Relaxed structures: Pm-3m TbMg(111) on Fm-3m HfO2(111)

4 cells of TbMg(111) on 9 of HfO2(111), with [01-1] along [10-1]; the film is strained by −0.3% and −0.3% in the plane and +0.2% along its normal. The learned potential PET-MAD placed the film on the substrate, for up to three pairs of terminations. DFT then relaxed up to 6 Å on each side of the interface, with the rest of the substrate held and the rest of the film rigid, and the same atoms of each slab alone.

The interface (63 Hf, 24 Mg, 126 O and 24 Tb atoms), relaxed in r2SCAN+rVV10:
237
Lattice="10.6871 0 0 -5.3435 9.2553 0 0 0 48" pbc="T T F"
O 0.002 2.056 7.352
O 3.564 2.056 7.352
O 7.127 2.056 7.352
O -1.779 5.141 7.352
O 1.783 5.141 7.352
O 5.346 5.141 7.352
O -3.56 8.227 7.352
O 0.002 8.227 7.352
O 3.564 8.227 7.352
Hf 1.778 3.079 8.151
Hf 5.341 3.079 8.151
Hf 8.903 3.079 8.151
Hf -0.003 6.164 8.151
Hf 3.559 6.164 8.151
Hf 7.122 6.164 8.151
Hf -1.784 9.249 8.151
Hf 1.778 9.249 8.151
Hf 5.341 9.249 8.151
O 1.782 1.027 8.884
O 5.345 1.027 8.884
O 8.907 1.027 8.884
O 0.001 4.112 8.884
O 3.563 4.112 8.884
O 7.126 4.112 8.884
O -1.78 7.197 8.884
O 1.782 7.197 8.884
O 5.345 7.197 8.884
O -1.781 3.083 10.285
O 1.781 3.083 10.285
O 5.344 3.083 10.285
O -3.562 6.168 10.285
O 0 6.168 10.285
O 3.562 6.168 10.285
O -5.343 9.254 10.285
O -1.781 9.254 10.285
O 1.781 9.254 10.285
Hf 1.775 1.026 11.027
Hf 5.337 1.026 11.027
Hf 8.9 1.026 11.027
Hf -0.006 4.111 11.027
Hf 3.556 4.111 11.027
Hf 7.119 4.111 11.027
Hf -1.787 7.197 11.027
Hf 1.775 7.197 11.027
Hf 5.337 7.197 11.027
O 0 2.055 11.755
O 3.562 2.055 11.755
O 7.124 2.055 11.755
O -1.782 5.14 11.755
O 1.781 5.14 11.755
O 5.343 5.14 11.755
O -3.563 8.225 11.755
O 0 8.225 11.755
O 3.562 8.225 11.755
O 1.781 1.028 13.222
O 5.343 1.028 13.222
O 8.906 1.028 13.222
O 0 4.114 13.222
O 3.562 4.114 13.222
O 7.125 4.114 13.222
O -1.781 7.199 13.222
O 1.781 7.199 13.222
O 5.344 7.199 13.222
Hf 0 2.057 13.95
Hf 3.562 2.057 13.95
Hf 7.125 2.057 13.95
Hf -1.781 5.142 13.95
Hf 1.781 5.142 13.95
Hf 5.343 5.142 13.95
Hf -3.562 8.227 13.95
Hf 0 8.227 13.95
Hf 3.562 8.227 13.95
O 0 0 14.677
O 3.562 0 14.677
O 7.125 0 14.677
O -1.781 3.085 14.677
O 1.781 3.085 14.677
O 5.343 3.085 14.677
O -3.562 6.17 14.677
O 0 6.17 14.677
O 3.562 6.17 14.677
O 0 2.057 16.131
O 3.562 2.057 16.131
O 7.125 2.057 16.131
O -1.781 5.142 16.131
O 1.781 5.142 16.131
O 5.343 5.142 16.131
O -3.562 8.227 16.131
O 0 8.227 16.131
O 3.562 8.227 16.131
Hf 0 0 16.858
Hf 3.562 0 16.858
Hf 7.125 0 16.858
Hf -1.781 3.085 16.858
Hf 1.781 3.085 16.858
Hf 5.343 3.085 16.858
Hf -3.562 6.17 16.858
Hf 0 6.17 16.858
Hf 3.562 6.17 16.858
O 1.781 1.028 17.585
O 5.343 1.028 17.585
O 8.906 1.028 17.585
O 0 4.114 17.585
O 3.562 4.114 17.585
O 7.125 4.114 17.585
O -1.781 7.199 17.585
O 1.781 7.199 17.585
O 5.344 7.199 17.585
O 0 0 19.04
O 3.562 0 19.04
O 7.125 0 19.04
O -1.781 3.085 19.04
O 1.781 3.085 19.04
O 5.343 3.085 19.04
O -3.562 6.17 19.04
O 0 6.17 19.04
O 3.562 6.17 19.04
Hf 1.781 1.028 19.767
Hf 5.343 1.028 19.767
Hf 8.906 1.028 19.767
Hf 0 4.114 19.767
Hf 3.562 4.114 19.767
Hf 7.125 4.114 19.767
Hf -1.781 7.199 19.767
Hf 1.781 7.199 19.767
Hf 5.344 7.199 19.767
O 0 2.057 20.494
O 3.562 2.057 20.494
O 7.125 2.057 20.494
O -1.781 5.142 20.494
O 1.781 5.142 20.494
O 5.343 5.142 20.494
O -3.562 8.227 20.494
O 0 8.227 20.494
O 3.562 8.227 20.494
O 1.781 1.122 21.886
O -1.749 7.121 21.892
O 5.313 7.12 21.892
O 5.391 1.046 22.005
O 8.859 1.048 22.003
O 0.037 4.189 22.001
O 3.525 4.189 22.002
O 1.78 7.117 21.97
O 7.125 4.158 22.064
Hf 1.781 5.154 22.636
Hf -3.563 8.268 22.563
Hf 0.009 1.971 22.741
Hf 3.553 1.971 22.741
Hf 7.125 2.072 22.655
Hf -1.789 5.18 22.731
Hf 5.35 5.178 22.73
Hf -0.068 8.252 22.729
Hf 3.631 8.252 22.727
O -5.264 9.2 23.211
O -1.864 9.2 23.212
O -1.676 3.123 23.437
O 5.241 3.122 23.434
O 1.785 9.099 23.43
O 1.78 2.975 23.513
O -0.095 6.25 23.547
O 3.657 6.252 23.546
O -3.56 6.434 23.524
O 7.125 2.015 24.673
O 1.782 5.139 24.769
O -2.013 5.128 24.939
O 5.577 5.127 24.932
O -0.08 1.819 24.964
O 3.645 1.821 24.958
O -0.154 8.446 24.964
O 3.719 8.438 24.975
O -3.567 8.386 25.435
Hf 1.783 3.12 25.545
Hf 5.354 3.066 25.532
Hf 8.898 3.068 25.532
Hf 1.78 9.238 25.507
Hf 0.042 6.142 25.567
Hf 3.515 6.146 25.566
Hf -3.566 6.342 25.702
Hf 3.612 0.049 26.162
Hf 10.629 0.053 26.175
O -0.014 4.109 26.164
O 3.579 4.109 26.162
O 1.777 7.196 26.163
O 5.655 1.19 26.617
O 8.597 1.192 26.614
O 7.123 3.605 26.623
O -1.59 7.075 26.603
O 5.16 7.059 26.61
O 1.788 1.383 26.72
Tb 7.129 2.018 28.247
Tb -1.318 6.849 28.799
Tb 4.852 6.82 28.798
Tb 1.791 1.684 28.88
Mg 1.791 5.135 29.553
Mg 4.538 0.509 29.737
Mg 9.741 0.502 29.721
Mg 7.134 4.964 29.898
Tb 1.792 8.066 30.847
Tb -0.757 3.605 30.864
Tb 4.329 3.612 30.875
Tb -3.567 8.164 31.002
Mg 7.136 2.023 31.768
Mg -0.891 6.627 32.012
Mg 4.468 6.624 32.021
Mg 1.793 1.993 32.07
Tb 4.496 0.466 32.988
Tb 9.793 0.468 32.985
Tb 1.797 5.092 33.012
Tb 7.141 5.071 33.058
Mg -0.869 3.546 34.139
Mg 4.475 3.546 34.139
Mg -3.54 8.173 34.139
Mg 1.803 8.173 34.139
Tb 1.803 2.003 35.235
Tb 7.147 2.003 35.235
Tb -0.868 6.631 35.235
Tb 4.475 6.631 35.235
Mg 4.477 0.463 36.253
Mg 9.821 0.463 36.253
Mg 1.806 5.09 36.253
Mg 7.149 5.09 36.253
Tb -0.866 3.543 37.427
Tb 4.477 3.543 37.427
Tb -3.538 8.17 37.427
Tb 1.805 8.17 37.427
Mg 1.808 2 38.662
Mg 7.152 2 38.662
Mg -0.863 6.628 38.662
Mg 4.48 6.628 38.662
Tb 4.481 0.457 39.437
Tb 9.824 0.457 39.437
Tb 1.809 5.085 39.437
Tb 7.152 5.085 39.437
Mg -0.864 3.543 40.478
Mg 4.479 3.543 40.478
Mg -3.536 8.171 40.478
Mg 1.807 8.171 40.478

The strained slab of Pm-3m TbMg(111) alone (24 Mg and 24 Tb atoms), relaxed in r2SCAN+rVV10:
48
Lattice="10.6871 0 0 -5.3435 9.2553 0 0 0 25.6" pbc="T T F"
Tb 1.795 2.047 6.968
Tb 7.131 2.05 6.969
Tb -0.882 6.684 6.968
Tb 4.463 6.679 6.968
Mg 4.476 0.502 7.966
Mg 9.818 0.503 7.958
Mg 1.802 5.129 7.956
Mg 7.148 5.129 7.96
Tb -0.874 3.591 8.999
Tb 4.469 3.593 9
Tb -3.547 8.219 8.996
Tb 1.799 8.218 9
Mg 1.794 2.052 10.149
Mg 7.136 2.053 10.148
Mg -0.879 6.682 10.148
Mg 4.466 6.681 10.15
Tb 4.474 0.508 11.212
Tb 9.816 0.508 11.21
Tb 1.801 5.135 11.208
Tb 7.146 5.134 11.211
Mg -0.866 3.592 12.314
Mg 4.477 3.592 12.314
Mg -3.538 8.22 12.314
Mg 1.806 8.22 12.314
Tb 1.806 2.049 13.411
Tb 7.149 2.049 13.411
Tb -0.866 6.677 13.411
Tb 4.477 6.677 13.411
Mg 4.479 0.509 14.428
Mg 9.823 0.509 14.428
Mg 1.808 5.137 14.428
Mg 7.151 5.137 14.428
Tb -0.864 3.589 15.602
Tb 4.479 3.589 15.602
Tb -3.536 8.217 15.602
Tb 1.808 8.217 15.602
Mg 1.811 2.046 16.837
Mg 7.154 2.046 16.837
Mg -0.861 6.674 16.837
Mg 4.482 6.674 16.837
Tb 4.483 0.503 17.612
Tb 9.826 0.503 17.612
Tb 1.811 5.131 17.612
Tb 7.154 5.131 17.612
Mg -0.862 3.59 18.653
Mg 4.481 3.59 18.653
Mg -3.534 8.217 18.653
Mg 1.81 8.217 18.653

The interface (63 Hf, 24 Mg, 126 O and 24 Tb atoms), relaxed in r2SCAN+rVV10:
237
Lattice="10.6871 0 0 -5.3435 9.2553 0 0 0 46.08" pbc="T T F"
O 0.002 2.056 6.695
O 3.564 2.056 6.695
O 7.127 2.056 6.695
O -1.779 5.141 6.695
O 1.783 5.141 6.695
O 5.346 5.141 6.695
O -3.56 8.227 6.695
O 0.002 8.227 6.695
O 3.564 8.227 6.695
Hf 1.778 3.079 7.493
Hf 5.341 3.079 7.493
Hf 8.903 3.079 7.493
Hf -0.003 6.164 7.493
Hf 3.559 6.164 7.493
Hf 7.122 6.164 7.493
Hf -1.784 9.249 7.493
Hf 1.778 9.249 7.493
Hf 5.341 9.249 7.493
O 1.782 1.027 8.226
O 5.345 1.027 8.226
O 8.907 1.027 8.226
O 0.001 4.112 8.226
O 3.563 4.112 8.226
O 7.126 4.112 8.226
O -1.78 7.197 8.226
O 1.782 7.197 8.226
O 5.345 7.197 8.226
O -1.781 3.083 9.627
O 1.781 3.083 9.627
O 5.344 3.083 9.627
O -3.562 6.168 9.627
O 0 6.168 9.627
O 3.562 6.168 9.627
O -5.343 9.254 9.627
O -1.781 9.254 9.627
O 1.781 9.254 9.627
Hf 1.775 1.026 10.369
Hf 5.337 1.026 10.369
Hf 8.9 1.026 10.369
Hf -0.006 4.111 10.369
Hf 3.556 4.111 10.369
Hf 7.119 4.111 10.369
Hf -1.787 7.197 10.369
Hf 1.775 7.197 10.369
Hf 5.337 7.197 10.369
O 0 2.055 11.097
O 3.562 2.055 11.097
O 7.124 2.055 11.097
O -1.782 5.14 11.097
O 1.781 5.14 11.097
O 5.343 5.14 11.097
O -3.563 8.225 11.097
O 0 8.225 11.097
O 3.562 8.225 11.097
O 1.781 1.028 12.565
O 5.343 1.028 12.565
O 8.906 1.028 12.565
O 0 4.114 12.565
O 3.562 4.114 12.565
O 7.125 4.114 12.565
O -1.781 7.199 12.565
O 1.781 7.199 12.565
O 5.344 7.199 12.565
Hf 0 2.057 13.292
Hf 3.562 2.057 13.292
Hf 7.125 2.057 13.292
Hf -1.781 5.142 13.292
Hf 1.781 5.142 13.292
Hf 5.343 5.142 13.292
Hf -3.562 8.227 13.292
Hf 0 8.227 13.292
Hf 3.562 8.227 13.292
O 0 0 14.019
O 3.562 0 14.019
O 7.125 0 14.019
O -1.781 3.085 14.019
O 1.781 3.085 14.019
O 5.343 3.085 14.019
O -3.562 6.17 14.019
O 0 6.17 14.019
O 3.562 6.17 14.019
O 0 2.057 15.473
O 3.562 2.057 15.473
O 7.125 2.057 15.473
O -1.781 5.142 15.473
O 1.781 5.142 15.473
O 5.343 5.142 15.473
O -3.562 8.227 15.473
O 0 8.227 15.473
O 3.562 8.227 15.473
Hf 0 0 16.2
Hf 3.562 0 16.2
Hf 7.125 0 16.2
Hf -1.781 3.085 16.2
Hf 1.781 3.085 16.2
Hf 5.343 3.085 16.2
Hf -3.562 6.17 16.2
Hf 0 6.17 16.2
Hf 3.562 6.17 16.2
O 1.781 1.028 16.928
O 5.343 1.028 16.928
O 8.906 1.028 16.928
O 0 4.114 16.928
O 3.562 4.114 16.928
O 7.125 4.114 16.928
O -1.781 7.199 16.928
O 1.781 7.199 16.928
O 5.344 7.199 16.928
O 0 0 18.382
O 3.562 0 18.382
O 7.125 0 18.382
O -1.781 3.085 18.382
O 1.781 3.085 18.382
O 5.343 3.085 18.382
O -3.562 6.17 18.382
O 0 6.17 18.382
O 3.562 6.17 18.382
Hf 1.781 1.028 19.109
Hf 5.343 1.028 19.109
Hf 8.906 1.028 19.109
Hf 0 4.114 19.109
Hf 3.562 4.114 19.109
Hf 7.125 4.114 19.109
Hf -1.781 7.199 19.109
Hf 1.781 7.199 19.109
Hf 5.344 7.199 19.109
O 0 2.057 19.836
O 3.562 2.057 19.836
O 7.125 2.057 19.836
O -1.781 5.142 19.836
O 1.781 5.142 19.836
O 5.343 5.142 19.836
O -3.562 8.227 19.836
O 0 8.227 19.836
O 3.562 8.227 19.836
O 3.577 4.079 21.225
O 7.11 4.079 21.226
O 5.344 1.107 21.319
O 0 4.012 21.297
O -1.837 7.209 21.279
O 1.837 7.209 21.279
O 5.343 7.199 21.314
O 1.715 1.091 21.392
O 8.972 1.091 21.393
Hf 0 2.069 22.01
Hf 3.584 2.084 22.027
Hf 7.102 2.084 22.026
Hf 5.343 5.131 21.985
Hf -1.754 5.193 21.985
Hf 1.754 5.193 21.984
Hf -3.542 8.157 22.092
Hf 0 8.191 22.066
Hf 3.542 8.158 22.092
O 0.001 6.15 22.538
O 3.539 0.001 22.664
O 7.148 0 22.665
O 5.343 3.172 22.801
O 3.546 6.051 22.756
O 7.141 6.051 22.755
O 1.904 3.297 22.905
O 8.783 3.296 22.905
O 5.344 9.102 22.952
O 0 2.144 24.061
O 3.65 1.967 24.166
O 7.035 1.966 24.164
O -0.001 8.36 24.153
O -3.253 8.024 24.257
O 3.255 8.024 24.257
O 5.344 5.147 24.356
O -1.605 5.387 24.673
O 1.606 5.385 24.678
Hf 3.583 0.007 24.861
Hf 7.103 0.006 24.86
Hf 5.344 3.035 24.93
Hf -1.761 3.09 24.942
Hf 1.761 3.091 24.944
Hf -0.002 0.112 24.986
Hf 3.595 6.085 25.042
Hf 7.093 6.085 25.043
O 5.344 7.366 25.525
O 1.715 1.051 25.591
O 8.969 1.051 25.587
O 3.534 3.948 25.682
O 7.155 3.946 25.683
Hf -0.004 6.113 25.908
O 5.344 1.184 26.033
O -0.002 3.683 26.046
O -1.364 7.824 26.334
O 1.364 7.818 26.333
Mg 0.004 8.917 27.419
Mg 5.344 7.107 27.492
Mg 3.178 4.478 27.646
Mg 7.514 4.483 27.645
Tb 0.001 3.086 28.24
Tb -2.371 7.333 28.368
Tb 2.372 7.328 28.369
Tb 5.338 2.356 28.683
Mg 2.568 1.114 29.482
Mg 8.128 1.117 29.451
Mg -0.004 5.819 29.59
Mg 5.349 5.447 29.723
Tb 5.332 8.694 30.6
Tb 0.001 8.888 30.643
Tb 8.046 4.045 30.743
Tb 2.63 4.058 30.739
Mg -0.002 2.495 31.657
Mg -2.661 7.172 31.692
Mg 2.653 7.174 31.709
Mg 5.331 2.632 31.832
Tb 2.669 1.014 32.849
Tb 8.013 1.014 32.849
Tb -0.003 5.641 32.849
Tb 5.341 5.641 32.849
Mg 2.669 4.099 33.945
Mg 8.013 4.099 33.945
Mg -0.003 8.726 33.945
Mg 5.341 8.726 33.945
Tb -0.003 2.552 35.023
Tb 5.34 2.552 35.023
Tb -2.675 7.18 35.023
Tb 2.669 7.18 35.023
Mg 2.671 1.012 36.123
Mg 8.014 1.012 36.123
Mg -0.001 5.64 36.123
Mg 5.342 5.64 36.123
Tb 2.673 4.096 37.279
Tb 8.017 4.096 37.279
Tb 0.001 8.723 37.279
Tb 5.345 8.723 37.279
Mg 0 2.554 38.302
Mg 5.343 2.554 38.302
Mg -2.672 7.181 38.302
Mg 2.671 7.181 38.302
Tb 2.672 1.007 39.298
Tb 8.016 1.007 39.298
Tb 0 5.635 39.298
Tb 5.344 5.635 39.298

The strained slab of Pm-3m TbMg(111) alone (24 Mg and 24 Tb atoms), relaxed in r2SCAN+rVV10:
48
Lattice="10.6871 0 0 -5.3435 9.2553 0 0 0 25.6" pbc="T T F"
Mg 2.675 3.85 6.93
Mg 8.021 3.849 6.93
Mg 0.004 8.476 6.93
Mg 5.347 8.474 6.929
Tb 0.006 2.303 8.039
Tb 5.349 2.305 8.037
Tb -2.666 6.933 8.039
Tb 2.677 6.933 8.04
Mg 2.683 0.76 8.766
Mg 8.025 0.76 8.764
Mg 0.01 5.387 8.763
Mg 5.354 5.388 8.762
Tb 2.68 3.847 10.023
Tb 8.023 3.847 10.023
Tb 0.008 8.474 10.024
Tb 5.351 8.474 10.023
Mg 0.002 2.308 11.178
Mg 5.346 2.308 11.178
Mg -2.669 6.936 11.179
Mg 2.675 6.936 11.179
Tb 2.674 0.766 12.198
Tb 8.018 0.766 12.198
Tb 0.002 5.394 12.198
Tb 5.346 5.394 12.198
Mg 2.674 3.851 13.294
Mg 8.018 3.851 13.294
Mg 0.002 8.479 13.294
Mg 5.346 8.479 13.294
Tb 0.002 2.305 14.372
Tb 5.346 2.305 14.372
Tb -2.67 6.933 14.372
Tb 2.674 6.933 14.372
Mg 2.676 0.765 15.472
Mg 8.019 0.765 15.472
Mg 0.004 5.393 15.472
Mg 5.347 5.393 15.472
Tb 2.678 3.849 16.628
Tb 8.022 3.849 16.628
Tb 0.006 8.476 16.628
Tb 5.35 8.476 16.628
Mg 0.005 2.306 17.651
Mg 5.348 2.306 17.651
Mg -2.667 6.934 17.651
Mg 2.677 6.934 17.651
Tb 2.677 0.76 18.647
Tb 8.021 0.76 18.647
Tb 0.005 5.387 18.647
Tb 5.349 5.387 18.647
